Relaxed crystal structures

Pb3Y2Si3O12 (P63/m), relaxed in r2SCAN:
{"group": "P6_3/m", "cell": {"a": 9.74, "c": 6.815}, "sites": [["Y", "4f", "1/3", "2/3", 0.0057], ["Pb", "6h", 0.2551, 0.0199, 0.25], ["Si", "6h", 0.4225, 0.3922, 0.25], ["O", "6h", 0.3649, 0.521, 0.25], ["O", "6h", 0.6184, 0.4756, 0.25], ["O", "12i", 0.3726, 0.2805, 0.0551]]}

Ba2YGaO5 (P21/c), relaxed in r2SCAN:
{"group": "P2_1/n", "cell": {"a": 12.607, "b": 6.072, "c": 7.773, "beta": 88.22}, "sites": [["Ba", "4e", 0.3489, 0.7396, 0.5174], ["Ba", "4e", 0.3802, 0.7422, 0.005], ["Y", "4e", 0.3713, 0.2487, 0.2663], ["Ga", "4e", 0.417, 0.237, 0.7431], ["O", "4e", 0.2726, 0.9539, 0.2526], ["O", "4e", 0.3246, 0.2648, 0.5659], ["O", "4e", 0.3671, 0.2653, 0.9692], ["O", "4e", 0.4789, 0.5457, 0.2772], ["O", "4e", 0.5192, 0.0383, 0.2677]]}

PbY4Si3O13 (P63), relaxed in r2SCAN:
{"group": "P6_3", "cell": {"a": 9.392, "c": 6.917}, "sites": [["Pb", "2b", "1/3", "2/3", 0.0114], ["Y", "2b", "1/3", "2/3", 0.5065], ["Y", "6c", 0.231, 0.9961, 0.2476], ["Si", "6c", 0.3912, 0.3683, 0.2508], ["O", "6c", 0.3017, 0.4771, 0.2749], ["O", "6c", 0.5892, 0.4792, 0.2186], ["O", "6c", 0.319, 0.2432, 0.0669], ["O", "6c", 0.3415, 0.2451, 0.4359], ["O", "2a", 0, 0, 0.2612]]}

PbLaY3Ge3O13 (P63), relaxed in r2SCAN:
{"group": "P6_3", "cell": {"a": 9.64, "c": 7.112}, "sites": [["Pb", "2b", "1/3", "2/3", 0.0176], ["La", "2b", "1/3", "2/3", 0.5152], ["Y", "6c", 0.2288, 0.9982, 0.2515], ["Ge", "6c", 0.3864, 0.3687, 0.2532], ["O", "6c", 0.2816, 0.4732, 0.2592], ["O", "6c", 0.594, 0.4925, 0.2362], ["O", "6c", 0.3319, 0.2382, 0.06], ["O", "6c", 0.3222, 0.2323, 0.4407], ["O", "2a", 0, 0, 0.2441]]}

SrLaY3Ge3O13 (P63), relaxed in r2SCAN:
{"group": "P6_3", "cell": {"a": 9.592, "c": 7.137}, "sites": [["Sr", "2b", "1/3", "2/3", -0.0004], ["La", "2b", "1/3", "2/3", 0.5023], ["Y", "6c", 0.2296, 0.9965, 0.2511], ["Ge", "6c", 0.3875, 0.3669, 0.2529], ["O", "6c", 0.284, 0.4722, 0.2556], ["O", "6c", 0.5978, 0.4862, 0.2462], ["O", "6c", 0.3347, 0.2375, 0.0588], ["O", "6c", 0.3263, 0.2321, 0.442], ["O", "2a", 0, 0, 0.2454]]}

BaLaY3Si3O13 (P63), relaxed in r2SCAN:
{"group": "P6_3", "cell": {"a": 9.453, "c": 7.161}, "sites": [["Ba", "2b", "1/3", "2/3", 0.9995], ["La", "2b", "1/3", "2/3", 0.5049], ["Y", "6c", 0.2309, 0.9959, 0.2512], ["Si", "6c", 0.3836, 0.363, 0.2528], ["O", "6c", 0.2837, 0.4604, 0.2693], ["O", "6c", 0.5803, 0.485, 0.234], ["O", "6c", 0.3277, 0.2423, 0.071], ["O", "6c", 0.3356, 0.2397, 0.4316], ["O", "2a", 0, 0, 0.2538]]}

BaLaY3Si3O13 (P-3), relaxed in r2SCAN:
{"group": "P-3", "cell": {"a": 9.448, "c": 7.175}, "sites": [["Ba", "2d", "1/3", "2/3", 0.9952], ["La", "2d", "1/3", "2/3", 0.5013], ["Y", "6g", 0.2312, 0.996, 0.2498], ["Si", "6g", 0.3835, 0.3634, 0.2576], ["O", "6g", 0.2828, 0.4605, 0.2646], ["O", "6g", 0.5806, 0.4853, 0.2695], ["O", "6g", 0.3322, 0.2477, 0.0716], ["O", "6g", 0.3317, 0.2359, 0.432], ["O", "2c", 0, 0, 0.2492]]}

BaLaY3Si3O13 (P-1), relaxed in r2SCAN:
{"group": "P-1", "cell": {"a": 9.463, "b": 9.548, "c": 7.084, "alpha": 90.57, "beta": 89.6, "gamma": 119.95}, "sites": [["Ba", "2i", 0.3366, 0.656, 0.9939], ["Y", "2i", 0.3457, 0.686, 0.4957], ["La", "2i", 0.2086, 0.9825, 0.2512], ["Y", "2i", -0.0048, 0.2442, 0.256], ["Y", "2i", 0.7578, 0.7641, 0.247], ["Si", "2i", 0.3856, 0.3694, 0.2771], ["Si", "2i", 0.629, 0.0297, 0.2576], ["Si", "2i", 0.9799, 0.6137, 0.2651], ["O", "2i", 0.2916, 0.4722, 0.2954], ["O", "2i", 0.5354, 0.8341, 0.2662], ["O", "2i", 0.1743, 0.6857, 0.2706], ["O", "2i", 0.5845, 0.4789, 0.2947], ["O", "2i", 0.5124, 0.1098, 0.2743], ["O", "2i", 0.8799, 0.4196, 0.2993], ["O", "2i", 0.3345, 0.2693, 0.0748], ["O", "2i", 0.7451, 0.0981, 0.0715], ["O", "2i", 0.9245, 0.6624, 0.0673], ["O", "2i", 0.3255, 0.2348, 0.4438], ["O", "2i", 0.7522, 0.11, 0.4356], ["O", "2i", 0.9356, 0.7133, 0.4208], ["O", "2i", 0.974, 0.0072, 0.2396]]}

BaLaY3Si3O13 (P21), relaxed in r2SCAN:
{"group": "P2_1", "cell": {"a": 9.562, "b": 7.066, "c": 9.508, "beta": 120.25}, "sites": [["Ba", "2a", 0.6639, 0.9988, 0.3381], ["Y", "2a", 0.6762, 0.4986, 0.3402], ["La", "2a", 0.9838, 0.2391, 0.2105], ["Y", "2a", 0.2411, 0.2482, 0.9972], ["Y", "2a", 0.7629, 0.2488, 0.7588], ["Si", "2a", 0.3673, 0.2548, 0.3853], ["Si", "2a", 0.0289, 0.2462, 0.6322], ["Si", "2a", 0.6108, 0.2516, 0.9773], ["O", "2a", 0.473, 0.29, 0.2971], ["O", "2a", 0.834, 0.2799, 0.5353], ["O", "2a", 0.6837, 0.2814, 0.1704], ["O", "2a", 0.4759, 0.2174, 0.5822], ["O", "2a", 0.1093, 0.2127, 0.518], ["O", "2a", 0.417, 0.2088, 0.8815], ["O", "2a", 0.2466, 0.437, 0.3407], ["O", "2a", 0.1147, 0.4251, 0.7533], ["O", "2a", 0.6594, 0.4346, 0.9053], ["O", "2a", 0.2498, 0.0691, 0.3122], ["O", "2a", 0.0878, 0.0647, 0.7544], ["O", "2a", 0.7049, 0.0796, 0.9427], ["O", "2a", 0.004, 0.2674, 0.9763]]}
